Relaxed structures from a DFT study of these cases:
- a 2-atom Ti cluster on W(110)
- a single Ti adatom on W(110)
- a 3-atom Ti cluster on W(110)
- a 4-atom Ti cluster on W(110)
- a 5-atom Ti cluster on W(110)
- a 6-atom Ti cluster on W(110)

They can include metastable forms and reference structures, such as a clean host or a free molecule. Learned potentials proposed many of the starting structures, and made any amorphous part.

A slab (Ti4W96), relaxed in r2SCAN+rVV10 with the first 48 atoms held:
100
Lattice="10.9521 -7.7443 0 7.3014 10.3257 0 0 0 25.2" pbc="T T F"
W 7.301 -5.163 2
W 10.039 -5.163 2
W 3.651 -2.581 2
W 6.389 -2.581 2
W 9.127 -2.581 2
W 11.865 -2.581 2
W 0 0 2
W 2.738 0 2
W 5.476 0 2
W 8.214 0 2
W 10.952 0 2
W 13.69 0 2
W 1.825 2.581 2
W 4.563 2.581 2
W 7.301 2.581 2
W 10.039 2.581 2
W 12.778 2.581 2
W 15.516 2.581 2
W 3.651 5.163 2
W 6.389 5.163 2
W 9.127 5.163 2
W 11.865 5.163 2
W 5.476 7.744 2
W 8.214 7.744 2
W 9.127 -6.454 4.236
W 5.476 -3.872 4.236
W 8.214 -3.872 4.236
W 10.952 -3.872 4.236
W 1.825 -1.291 4.236
W 4.563 -1.291 4.236
W 7.301 -1.291 4.236
W 10.039 -1.291 4.236
W 12.778 -1.291 4.236
W 0.913 1.291 4.236
W 3.651 1.291 4.236
W 6.389 1.291 4.236
W 9.127 1.291 4.236
W 11.865 1.291 4.236
W 14.603 1.291 4.236
W 2.738 3.872 4.236
W 5.476 3.872 4.236
W 8.214 3.872 4.236
W 10.952 3.872 4.236
W 13.69 3.872 4.236
W 4.563 6.454 4.236
W 7.301 6.454 4.236
W 10.039 6.454 4.236
W 6.389 9.035 4.236
W 10.043 -5.165 6.465
W 6.385 -2.579 6.465
W 9.13 -2.576 6.461
W 11.875 -2.57 6.471
W 2.738 0 6.489
W 5.479 0.005 6.484
W 8.221 0.014 6.47
W 10.958 0.008 6.471
W 13.698 -0.005 6.485
W 1.829 2.586 6.484
W 4.562 2.58 6.482
W 7.297 2.584 6.481
W 10.032 2.587 6.485
W 12.771 2.573 6.471
W 15.508 2.568 6.471
W 3.655 5.159 6.481
W 6.389 5.163 6.478
W 9.122 5.166 6.481
W 11.854 5.151 6.471
W 14.599 5.158 6.462
W 5.481 7.742 6.481
W 8.215 7.746 6.482
W 10.948 7.739 6.484
W 7.298 10.321 6.484
W 10.062 -1.259 8.641
W 12.792 -1.305 8.641
W 9.108 1.299 8.641
W 11.865 1.291 8.625
W 14.621 1.282 8.641
W 13.668 3.841 8.643
W 5.473 3.868 8.643
W 8.202 3.881 8.636
W 10.938 3.887 8.641
W 4.575 6.445 8.636
W 7.304 6.457 8.643
W 11.856 -6.448 8.689
W 8.214 -3.872 8.673
W 10.961 -3.84 8.698
W 1.836 -1.275 8.658
W 4.571 -1.297 8.689
W 7.329 -1.271 8.698
W 3.64 1.276 8.658
W 6.367 1.291 8.655
W 2.745 3.852 8.655
W 16.4 3.853 8.699
W 12.768 6.421 8.699
W 10.032 6.473 8.655
W 6.41 9.035 8.655
Ti 10.151 -5.241 10.733
Ti 7.321 -5.134 10.736
Ti 9.108 -2.607 10.733
Ti 6.277 -2.502 10.733

A slab (Ti4W96, net moment 0.2 μB), relaxed in r2SCAN+rVV10 with the first 48 atoms held:
100
Lattice="10.9521 -7.7443 0 7.3014 10.3257 0 0 0 25.2" pbc="T T F"
W 7.301 -5.163 2
W 10.039 -5.163 2
W 3.651 -2.581 2
W 6.389 -2.581 2
W 9.127 -2.581 2
W 11.865 -2.581 2
W 0 0 2
W 2.738 0 2
W 5.476 0 2
W 8.214 0 2
W 10.952 0 2
W 13.69 0 2
W 1.825 2.581 2
W 4.563 2.581 2
W 7.301 2.581 2
W 10.039 2.581 2
W 12.778 2.581 2
W 15.516 2.581 2
W 3.651 5.163 2
W 6.389 5.163 2
W 9.127 5.163 2
W 11.865 5.163 2
W 5.476 7.744 2
W 8.214 7.744 2
W 9.127 -6.454 4.236
W 5.476 -3.872 4.236
W 8.214 -3.872 4.236
W 10.952 -3.872 4.236
W 1.825 -1.291 4.236
W 4.563 -1.291 4.236
W 7.301 -1.291 4.236
W 10.039 -1.291 4.236
W 12.778 -1.291 4.236
W 0.913 1.291 4.236
W 3.651 1.291 4.236
W 6.389 1.291 4.236
W 9.127 1.291 4.236
W 11.865 1.291 4.236
W 14.603 1.291 4.236
W 2.738 3.872 4.236
W 5.476 3.872 4.236
W 8.214 3.872 4.236
W 10.952 3.872 4.236
W 13.69 3.872 4.236
W 4.563 6.454 4.236
W 7.301 6.454 4.236
W 10.039 6.454 4.236
W 6.389 9.035 4.236
W 10.949 -7.743 6.48
W 7.309 -5.169 6.483
W 10.042 -5.164 6.48
W 12.776 -5.158 6.482
W 3.651 -2.566 6.471
W 6.388 -2.597 6.471
W 9.129 -2.592 6.477
W 11.862 -2.577 6.488
W 2.731 0.006 6.483
W 5.464 -0.007 6.475
W 8.208 -0.005 6.455
W 10.952 -0.003 6.48
W 13.688 -0.001 6.488
W 4.56 2.578 6.488
W 7.295 2.578 6.463
W 10.046 2.585 6.463
W 12.78 2.585 6.488
W 15.517 2.577 6.482
W 3.653 5.164 6.488
W 6.389 5.166 6.48
W 9.132 5.168 6.455
W 11.877 5.17 6.475
W 5.478 7.74 6.488
W 8.211 7.755 6.478
W 11.856 -6.444 8.647
W 5.493 -3.884 8.64
W 8.237 -3.888 8.646
W 10.957 -3.864 8.648
W 1.803 -1.275 8.647
W 4.547 -1.279 8.64
W 7.282 -1.327 8.618
W 16.437 3.862 8.647
W 10.059 6.489 8.618
W 6.383 9.027 8.649
W 13.69 -3.864 8.65
W 10.036 -1.295 8.7
W 12.77 -1.282 8.657
W 3.637 1.311 8.654
W 6.375 1.266 8.717
W 9.112 1.278 8.659
W 11.875 1.3 8.69
W 14.603 1.283 8.651
W 5.466 3.862 8.69
W 8.229 3.884 8.66
W 10.966 3.897 8.717
W 13.704 3.852 8.654
W 4.571 6.445 8.657
W 7.305 6.457 8.7
Ti 8.138 -0.03 10.672
Ti 9.205 5.192 10.672
Ti 10.037 2.441 10.76
Ti 7.305 2.721 10.76

A slab (Ti4W96), relaxed in RPBE with the first 48 atoms held:
100
Lattice="11.0765 -7.8323 0 7.3843 10.443 0 0 0 25.4863" pbc="T T F"
W 7.384 -5.222 2.023
W 10.153 -5.222 2.023
W 3.692 -2.61 2.023
W 6.462 -2.61 2.023
W 9.231 -2.61 2.023
W 12 -2.61 2.023
W 0 0 2.023
W 2.769 0 2.023
W 5.538 0 2.023
W 8.307 0 2.023
W 11.076 0 2.023
W 13.846 0 2.023
W 1.846 2.61 2.023
W 4.615 2.61 2.023
W 7.384 2.61 2.023
W 10.153 2.61 2.023
W 12.923 2.61 2.023
W 15.692 2.61 2.023
W 3.693 5.222 2.023
W 6.462 5.222 2.023
W 9.231 5.222 2.023
W 12 5.222 2.023
W 5.538 7.832 2.023
W 8.307 7.832 2.023
W 9.231 -6.527 4.284
W 5.538 -3.916 4.284
W 8.307 -3.916 4.284
W 11.076 -3.916 4.284
W 1.846 -1.306 4.284
W 4.615 -1.306 4.284
W 7.384 -1.306 4.284
W 10.153 -1.306 4.284
W 12.923 -1.306 4.284
W 0.923 1.306 4.284
W 3.692 1.306 4.284
W 6.462 1.306 4.284
W 9.231 1.306 4.284
W 12 1.306 4.284
W 14.769 1.306 4.284
W 2.769 3.916 4.284
W 5.538 3.916 4.284
W 8.307 3.916 4.284
W 11.076 3.916 4.284
W 13.846 3.916 4.284
W 4.615 6.527 4.284
W 7.384 6.527 4.284
W 10.153 6.527 4.284
W 6.462 9.138 4.284
W 10.154 -5.222 6.537
W 6.46 -2.61 6.537
W 9.235 -2.604 6.535
W 12.01 -2.599 6.543
W 8.315 0.014 6.543
W 11.082 0.008 6.546
W 12.917 2.603 6.546
W 15.684 2.597 6.543
W 6.461 5.222 6.549
W 11.989 5.21 6.543
W 14.764 5.216 6.535
W 2.769 0 6.563
W 5.541 0.006 6.557
W 13.853 -0.005 6.559
W 1.85 2.616 6.557
W 4.614 2.609 6.554
W 7.379 2.613 6.555
W 10.146 2.616 6.559
W 3.696 5.217 6.555
W 9.226 5.226 6.554
W 5.544 7.83 6.555
W 8.309 7.834 6.554
W 11.072 7.828 6.557
W 7.381 10.438 6.557
W 10.177 -1.271 8.736
W 12.937 -1.316 8.731
W 6.439 1.312 8.744
W 9.216 1.315 8.731
W 11.999 1.305 8.718
W 14.783 1.296 8.731
W 2.782 3.898 8.744
W 5.537 3.914 8.734
W 8.293 3.926 8.728
W 11.062 3.927 8.731
W 13.821 3.882 8.736
W 4.629 6.517 8.728
W 7.386 6.529 8.734
W 10.14 6.546 8.744
W 6.483 9.132 8.744
W 11.986 -6.517 8.785
W 8.307 -3.916 8.771
W 11.089 -3.888 8.797
W 1.856 -1.291 8.75
W 4.629 -1.315 8.785
W 7.407 -1.284 8.797
W 3.682 1.291 8.75
W 16.592 3.895 8.797
W 12.91 6.498 8.797
Ti 10.276 -5.308 10.823
Ti 7.425 -5.165 10.846
Ti 9.19 -2.668 10.846
Ti 6.339 -2.524 10.823

A slab (Ti4W96), relaxed in PBEsol with the first 48 atoms held:
100
Lattice="10.9275 -7.7269 0 7.285 10.3025 0 0 0 25.1433" pbc="T T F"
W 7.285 -5.151 1.995
W 10.017 -5.151 1.995
W 3.643 -2.575 1.995
W 6.375 -2.575 1.995
W 9.106 -2.575 1.995
W 11.838 -2.575 1.995
W 0 0 1.995
W 2.732 0 1.995
W 5.464 0 1.995
W 8.195 0 1.995
W 10.927 0 1.995
W 13.659 0 1.995
W 1.821 2.575 1.995
W 4.553 2.575 1.995
W 7.285 2.575 1.995
W 10.017 2.575 1.995
W 12.749 2.575 1.995
W 15.481 2.575 1.995
W 3.643 5.151 1.995
W 6.375 5.151 1.995
W 9.106 5.151 1.995
W 11.838 5.151 1.995
W 5.464 7.727 1.995
W 8.195 7.727 1.995
W 9.106 -6.439 4.227
W 5.464 -3.863 4.227
W 8.195 -3.863 4.227
W 10.927 -3.863 4.227
W 1.821 -1.288 4.227
W 4.553 -1.288 4.227
W 7.285 -1.288 4.227
W 10.017 -1.288 4.227
W 12.749 -1.288 4.227
W 0.911 1.288 4.227
W 3.643 1.288 4.227
W 6.375 1.288 4.227
W 9.106 1.288 4.227
W 11.838 1.288 4.227
W 14.57 1.288 4.227
W 2.732 3.863 4.227
W 5.464 3.863 4.227
W 8.195 3.863 4.227
W 10.927 3.863 4.227
W 13.659 3.863 4.227
W 4.553 6.439 4.227
W 7.285 6.44 4.227
W 10.017 6.44 4.227
W 6.375 9.015 4.227
W 10.019 -5.153 6.445
W 6.372 -2.574 6.445
W 9.11 -2.57 6.444
W 14.566 5.146 6.444
W 11.848 -2.566 6.453
W 2.732 0 6.47
W 5.464 0.006 6.466
W 8.201 0.012 6.453
W 10.932 0.006 6.457
W 13.666 -0.005 6.469
W 1.827 2.579 6.466
W 4.552 2.574 6.463
W 7.279 2.577 6.463
W 10.01 2.581 6.469
W 12.744 2.57 6.457
W 15.475 2.563 6.453
W 3.646 5.146 6.463
W 11.828 5.142 6.453
W 6.374 5.151 6.457
W 9.103 5.156 6.463
W 5.469 7.726 6.463
W 8.197 7.729 6.463
W 10.922 7.724 6.466
W 7.284 10.297 6.466
W 8.196 -3.863 8.642
W 1.83 -1.275 8.632
W 10.04 -1.256 8.619
W 12.764 -1.297 8.616
W 3.633 1.275 8.632
W 6.354 1.296 8.628
W 9.092 1.299 8.616
W 11.838 1.288 8.604
W 14.584 1.276 8.616
W 2.746 3.847 8.628
W 13.636 3.831 8.618
W 5.463 3.863 8.616
W 8.182 3.873 8.61
W 10.912 3.873 8.616
W 4.566 6.43 8.611
W 7.285 6.44 8.616
W 10.002 6.456 8.628
W 6.395 9.007 8.628
W 11.829 -6.433 8.663
W 10.94 -3.838 8.672
W 4.562 -1.294 8.663
W 7.305 -1.268 8.672
W 16.371 3.843 8.672
W 12.736 6.414 8.672
Ti 10.107 -5.215 10.659
Ti 7.328 -5.092 10.683
Ti 9.064 -2.636 10.684
Ti 6.284 -2.513 10.659

A slab (Ti5W96, net moment 1.2 μB), relaxed in r2SCAN+rVV10 with the first 48 atoms held:
101
Lattice="10.9521 -7.7443 0 7.3014 10.3257 0 0 0 25.2" pbc="T T F"
W 7.301 -5.163 2
W 10.039 -5.163 2
W 3.651 -2.581 2
W 6.389 -2.581 2
W 9.127 -2.581 2
W 11.865 -2.581 2
W 0 0 2
W 2.738 0 2
W 5.476 0 2
W 8.214 0 2
W 10.952 0 2
W 13.69 0 2
W 1.825 2.581 2
W 4.563 2.581 2
W 7.301 2.581 2
W 10.039 2.581 2
W 12.778 2.581 2
W 15.516 2.581 2
W 3.651 5.163 2
W 6.389 5.163 2
W 9.127 5.163 2
W 11.865 5.163 2
W 5.476 7.744 2
W 8.214 7.744 2
W 9.127 -6.454 4.236
W 5.476 -3.872 4.236
W 8.214 -3.872 4.236
W 10.952 -3.872 4.236
W 1.825 -1.291 4.236
W 4.563 -1.291 4.236
W 7.301 -1.291 4.236
W 10.039 -1.291 4.236
W 12.778 -1.291 4.236
W 0.913 1.291 4.236
W 3.651 1.291 4.236
W 6.389 1.291 4.236
W 9.127 1.291 4.236
W 11.865 1.291 4.236
W 14.603 1.291 4.236
W 2.738 3.872 4.236
W 5.476 3.872 4.236
W 8.214 3.872 4.236
W 10.952 3.872 4.236
W 13.69 3.872 4.236
W 4.563 6.454 4.236
W 7.301 6.454 4.236
W 10.039 6.454 4.236
W 6.389 9.035 4.236
W 7.31 -5.158 6.475
W 10.045 -5.17 6.482
W 3.658 -2.566 6.468
W 6.391 -2.571 6.473
W 9.127 -2.596 6.47
W 11.867 -2.591 6.477
W 14.602 -2.577 6.487
W 2.735 0.005 6.481
W 5.47 0.007 6.486
W 8.207 -0.01 6.475
W 10.948 -0.005 6.456
W 13.692 -0.002 6.479
W 1.826 2.582 6.477
W 4.56 2.585 6.484
W 7.297 2.567 6.479
W 10.03 2.58 6.465
W 12.781 2.587 6.463
W 15.52 2.586 6.487
W 6.384 5.158 6.485
W 9.121 5.164 6.463
W 11.868 5.17 6.462
W 5.475 7.742 6.49
W 8.219 7.749 6.482
W 7.302 10.323 6.481
W 8.236 -3.882 8.639
W 10.979 -3.886 8.647
W 13.695 -3.86 8.647
W 5.501 -3.839 8.639
W 4.542 -1.28 8.641
W 7.288 -1.285 8.638
W 10.027 -1.326 8.631
W 0.915 1.285 8.644
W 3.638 1.303 8.642
W 6.378 1.309 8.645
W 12.773 -1.29 8.694
W 15.518 -1.276 8.664
W 9.116 1.244 8.703
W 11.854 1.285 8.659
W 14.614 1.3 8.688
W 8.2 3.84 8.703
W 5.468 3.894 8.657
W 10.948 3.884 8.677
W 13.699 3.905 8.704
W 16.433 3.854 8.654
W 7.313 6.442 8.688
W 10.067 6.483 8.693
W 6.386 9.021 8.655
W 9.103 9.036 8.653
Ti 10.982 -0.068 10.685
Ti 11.858 5.162 10.736
Ti 9.016 5.297 10.73
Ti 12.825 2.458 10.756
Ti 10.052 2.689 10.798

A slab (Ti5W96, net moment 3.4 μB), relaxed in r2SCAN+rVV10 with the first 48 atoms held:
101
Lattice="10.9521 -7.7443 0 7.3014 10.3257 0 0 0 25.2" pbc="T T F"
W 7.301 -5.163 2
W 10.039 -5.163 2
W 3.651 -2.581 2
W 6.389 -2.581 2
W 9.127 -2.581 2
W 11.865 -2.581 2
W 0 0 2
W 2.738 0 2
W 5.476 0 2
W 8.214 0 2
W 10.952 0 2
W 13.69 0 2
W 1.825 2.581 2
W 4.563 2.581 2
W 7.301 2.581 2
W 10.039 2.581 2
W 12.778 2.581 2
W 15.516 2.581 2
W 3.651 5.163 2
W 6.389 5.163 2
W 9.127 5.163 2
W 11.865 5.163 2
W 5.476 7.744 2
W 8.214 7.744 2
W 9.127 -6.454 4.236
W 5.476 -3.872 4.236
W 8.214 -3.872 4.236
W 10.952 -3.872 4.236
W 1.825 -1.291 4.236
W 4.563 -1.291 4.236
W 7.301 -1.291 4.236
W 10.039 -1.291 4.236
W 12.778 -1.291 4.236
W 0.913 1.291 4.236
W 3.651 1.291 4.236
W 6.389 1.291 4.236
W 9.127 1.291 4.236
W 11.865 1.291 4.236
W 14.603 1.291 4.236
W 2.738 3.872 4.236
W 5.476 3.872 4.236
W 8.214 3.872 4.236
W 10.952 3.872 4.236
W 13.69 3.872 4.236
W 4.563 6.454 4.236
W 7.301 6.454 4.236
W 10.039 6.454 4.236
W 6.389 9.035 4.236
W 10.044 -5.166 6.48
W 6.389 -2.582 6.493
W 9.13 -2.579 6.485
W 11.866 -2.571 6.472
W 0.005 0.007 6.459
W 2.733 0.003 6.48
W 5.478 0.003 6.485
W 8.212 -0.002 6.483
W 10.946 0.003 6.481
W 13.677 0.009 6.485
W 1.821 2.575 6.459
W 4.573 2.586 6.472
W 7.306 2.576 6.481
W 10.04 2.581 6.478
W 12.773 2.587 6.481
W 15.506 2.577 6.472
W 3.662 5.179 6.46
W 6.402 5.153 6.485
W 9.133 5.16 6.481
W 11.866 5.165 6.483
W 14.601 5.159 6.485
W 5.465 7.729 6.46
W 8.213 7.734 6.472
W 10.949 7.742 6.486
W 12.753 -1.268 8.641
W 9.123 1.285 8.64
W 11.852 1.3 8.641
W 14.573 1.306 8.641
W 2.777 3.926 8.586
W 5.506 3.857 8.641
W 8.227 3.863 8.641
W 10.956 3.878 8.64
W 7.326 6.43 8.641
W 4.563 6.454 8.613
W 6.35 8.981 8.586
W 5.485 -3.859 8.661
W 8.222 -3.878 8.689
W 10.977 -3.862 8.703
W 4.555 -1.285 8.689
W 7.292 -1.304 8.661
W 10.02 -1.297 8.66
W 3.652 1.318 8.703
W 6.39 1.27 8.66
W 16.427 3.845 8.703
W 13.689 3.892 8.66
W 10.059 6.459 8.66
W 9.101 9.025 8.703
W 0.913 1.291 8.807
Ti 2.11 2.984 10.726
Ti 7.016 9.923 10.727
Ti 9.968 -5.112 10.753
Ti 2.809 -0.05 10.753
Ti 0.912 1.29 12.005

A slab (Ti5W96), relaxed in RPBE with the first 48 atoms held:
101
Lattice="11.0765 -7.8323 0 7.3843 10.443 0 0 0 25.4863" pbc="T T F"
W 7.384 -5.222 2.023
W 10.153 -5.222 2.023
W 3.692 -2.61 2.023
W 6.462 -2.61 2.023
W 9.231 -2.61 2.023
W 12 -2.61 2.023
W 0 0 2.023
W 2.769 0 2.023
W 5.538 0 2.023
W 8.307 0 2.023
W 11.076 0 2.023
W 13.846 0 2.023
W 1.846 2.61 2.023
W 4.615 2.61 2.023
W 7.384 2.61 2.023
W 10.153 2.61 2.023
W 12.923 2.61 2.023
W 15.692 2.61 2.023
W 3.693 5.222 2.023
W 6.462 5.222 2.023
W 9.231 5.222 2.023
W 12 5.222 2.023
W 5.538 7.832 2.023
W 8.307 7.832 2.023
W 9.231 -6.527 4.284
W 5.538 -3.916 4.284
W 8.307 -3.916 4.284
W 11.076 -3.916 4.284
W 1.846 -1.306 4.284
W 4.615 -1.306 4.284
W 7.384 -1.306 4.284
W 10.153 -1.306 4.284
W 12.923 -1.306 4.284
W 0.923 1.306 4.284
W 3.692 1.306 4.284
W 6.462 1.306 4.284
W 9.231 1.306 4.284
W 12 1.306 4.284
W 14.769 1.306 4.284
W 2.769 3.916 4.284
W 5.538 3.916 4.284
W 8.307 3.916 4.284
W 11.076 3.916 4.284
W 13.846 3.916 4.284
W 4.615 6.527 4.284
W 7.384 6.527 4.284
W 10.153 6.527 4.284
W 6.462 9.138 4.284
W 7.394 -5.216 6.549
W 3.701 -2.595 6.54
W 6.465 -2.601 6.548
W 9.231 -2.628 6.543
W 8.299 -0.012 6.546
W 11.07 -0.001 6.527
W 1.847 2.611 6.549
W 10.142 2.608 6.538
W 12.925 2.62 6.535
W 9.226 5.222 6.535
W 12.005 5.229 6.534
W 10.16 -5.229 6.556
W 12.002 -2.619 6.551
W 14.766 -2.604 6.56
W 2.765 0.004 6.555
W 5.531 0.007 6.561
W 13.848 -0.004 6.554
W 4.612 2.615 6.558
W 7.382 2.594 6.554
W 15.696 2.615 6.56
W 6.455 5.216 6.557
W 5.539 7.829 6.564
W 8.312 7.838 6.554
W 7.385 10.44 6.553
W 5.564 -3.885 8.734
W 8.331 -3.924 8.726
W 11.105 -3.932 8.738
W 13.847 -3.902 8.737
W 4.597 -1.294 8.73
W 7.371 -1.298 8.729
W 10.14 -1.337 8.725
W 0.927 1.3 8.735
W 3.678 1.318 8.734
W 6.451 1.321 8.735
W 11.995 1.304 8.745
W 5.525 3.937 8.747
W 16.622 3.899 8.745
W 6.459 9.122 8.746
W 9.206 9.142 8.744
W 12.915 -1.301 8.792
W 15.688 -1.29 8.755
W 9.221 1.259 8.812
W 14.781 1.315 8.781
W 8.287 3.89 8.796
W 11.07 3.927 8.77
W 13.855 3.943 8.803
W 7.402 6.51 8.787
W 10.177 6.556 8.788
Ti 11.012 0.006 10.774
Ti 11.965 5.187 10.848
Ti 9.089 5.37 10.821
Ti 12.961 2.484 10.854
Ti 10.21 2.757 10.941

A slab (Ti5W96), relaxed in PBEsol with the first 48 atoms held:
101
Lattice="10.9275 -7.7269 0 7.285 10.3025 0 0 0 25.1433" pbc="T T F"
W 7.285 -5.151 1.995
W 10.017 -5.151 1.995
W 3.643 -2.575 1.995
W 6.375 -2.575 1.995
W 9.106 -2.575 1.995
W 11.838 -2.575 1.995
W 0 0 1.995
W 2.732 0 1.995
W 5.464 0 1.995
W 8.195 0 1.995
W 10.927 0 1.995
W 13.659 0 1.995
W 1.821 2.575 1.995
W 4.553 2.575 1.995
W 7.285 2.575 1.995
W 10.017 2.575 1.995
W 12.749 2.575 1.995
W 15.481 2.575 1.995
W 3.643 5.151 1.995
W 6.375 5.151 1.995
W 9.106 5.151 1.995
W 11.838 5.151 1.995
W 5.464 7.727 1.995
W 8.195 7.727 1.995
W 9.106 -6.439 4.227
W 5.464 -3.863 4.227
W 8.195 -3.863 4.227
W 10.927 -3.863 4.227
W 1.821 -1.288 4.227
W 4.553 -1.288 4.227
W 7.285 -1.288 4.227
W 10.017 -1.288 4.227
W 12.749 -1.288 4.227
W 0.911 1.288 4.227
W 3.643 1.288 4.227
W 6.375 1.288 4.227
W 9.106 1.288 4.227
W 11.838 1.288 4.227
W 14.57 1.288 4.227
W 2.732 3.863 4.227
W 5.464 3.863 4.227
W 8.195 3.863 4.227
W 10.927 3.863 4.227
W 13.659 3.863 4.227
W 4.553 6.439 4.227
W 7.285 6.44 4.227
W 10.017 6.44 4.227
W 6.375 9.015 4.227
W 10.922 -0.001 6.436
W 10.005 2.574 6.447
W 12.752 2.583 6.443
W 9.1 5.153 6.443
W 11.842 5.158 6.443
W 10.023 -5.158 6.465
W 7.295 -5.147 6.459
W 3.649 -2.562 6.45
W 6.377 -2.567 6.46
W 9.107 -2.591 6.455
W 11.841 -2.583 6.46
W 14.568 -2.57 6.468
W 2.728 0.003 6.464
W 5.457 0.007 6.47
W 8.187 -0.01 6.457
W 13.664 -0.005 6.462
W 1.822 2.577 6.457
W 4.55 2.58 6.467
W 7.282 2.562 6.463
W 15.486 2.579 6.468
W 6.366 5.148 6.466
W 5.464 7.724 6.471
W 8.198 7.733 6.463
W 7.285 10.3 6.462
W 8.22 -3.87 8.612
W 10.955 -3.879 8.622
W 13.66 -3.851 8.62
W 5.488 -3.835 8.618
W 4.534 -1.276 8.615
W 7.271 -1.281 8.615
W 10.005 -1.317 8.607
W 15.478 -1.275 8.639
W 0.915 1.285 8.617
W 3.629 1.299 8.617
W 6.36 1.303 8.62
W 11.835 1.286 8.617
W 16.399 3.848 8.629
W 5.448 3.883 8.631
W 10.921 3.873 8.643
W 6.374 9.001 8.629
W 9.083 9.022 8.627
W 12.741 -1.284 8.674
W 9.095 1.245 8.687
W 14.586 1.294 8.66
W 8.174 3.839 8.668
W 13.67 3.888 8.678
W 7.298 6.426 8.665
W 10.039 6.466 8.664
Ti 10.874 0.012 10.613
Ti 12.778 2.454 10.685
Ti 11.802 5.113 10.687
Ti 8.993 5.274 10.655
Ti 10.077 2.713 10.77

A slab (Ti5W96, net moment 1.7 μB), relaxed in RPBE with the first 48 atoms held:
101
Lattice="11.0765 -7.8323 0 7.3843 10.443 0 0 0 25.4863" pbc="T T F"
W 7.384 -5.222 2.023
W 10.153 -5.222 2.023
W 3.692 -2.61 2.023
W 6.462 -2.61 2.023
W 9.231 -2.61 2.023
W 12 -2.61 2.023
W 0 0 2.023
W 2.769 0 2.023
W 5.538 0 2.023
W 8.307 0 2.023
W 11.076 0 2.023
W 13.846 0 2.023
W 1.846 2.61 2.023
W 4.615 2.61 2.023
W 7.384 2.61 2.023
W 10.153 2.61 2.023
W 12.923 2.61 2.023
W 15.692 2.61 2.023
W 3.693 5.222 2.023
W 6.462 5.222 2.023
W 9.231 5.222 2.023
W 12 5.222 2.023
W 5.538 7.832 2.023
W 8.307 7.832 2.023
W 9.231 -6.527 4.284
W 5.538 -3.916 4.284
W 8.307 -3.916 4.284
W 11.076 -3.916 4.284
W 1.846 -1.306 4.284
W 4.615 -1.306 4.284
W 7.384 -1.306 4.284
W 10.153 -1.306 4.284
W 12.923 -1.306 4.284
W 0.923 1.306 4.284
W 3.692 1.306 4.284
W 6.462 1.306 4.284
W 9.231 1.306 4.284
W 12 1.306 4.284
W 14.769 1.306 4.284
W 2.769 3.916 4.284
W 5.538 3.916 4.284
W 8.307 3.916 4.284
W 11.076 3.916 4.284
W 13.846 3.916 4.284
W 4.615 6.527 4.284
W 7.384 6.527 4.284
W 10.153 6.527 4.284
W 6.462 9.138 4.284
W 12.002 -2.601 6.546
W 0.004 0.005 6.533
W 1.843 2.606 6.533
W 4.624 2.617 6.546
W 10.153 2.611 6.55
W 15.683 2.605 6.546
W 3.704 5.238 6.529
W 5.527 7.816 6.529
W 8.305 7.822 6.546
W 10.162 -5.228 6.552
W 6.461 -2.611 6.566
W 9.233 -2.609 6.559
W 2.761 0.006 6.552
W 5.539 0.003 6.559
W 8.305 -0.003 6.556
W 11.07 0.002 6.553
W 13.832 0.01 6.555
W 7.388 2.605 6.553
W 12.919 2.616 6.553
W 6.475 5.212 6.555
W 9.237 5.22 6.553
W 12.002 5.225 6.556
W 14.768 5.218 6.559
W 11.073 7.831 6.559
W 5.548 -3.902 8.75
W 7.374 -1.32 8.749
W 12.898 -1.283 8.729
W 9.228 1.301 8.729
W 11.986 1.315 8.732
W 14.739 1.321 8.729
W 5.567 3.9 8.729
W 8.321 3.907 8.732
W 11.079 3.92 8.729
W 2.808 3.972 8.684
W 4.615 6.527 8.698
W 7.409 6.505 8.729
W 6.422 9.082 8.684
W 8.317 -3.923 8.779
W 11.098 -3.904 8.802
W 4.606 -1.299 8.779
W 10.136 -1.308 8.75
W 3.696 1.33 8.802
W 6.465 1.288 8.751
W 13.842 3.934 8.751
W 16.611 3.891 8.801
W 10.171 6.529 8.751
W 9.208 9.126 8.802
W 0.924 1.305 8.907
Ti 10.128 -5.205 10.875
Ti 2.798 -0.021 10.875
Ti 2.118 2.994 10.851
Ti 7.114 10.058 10.851
Ti 0.924 1.303 12.187
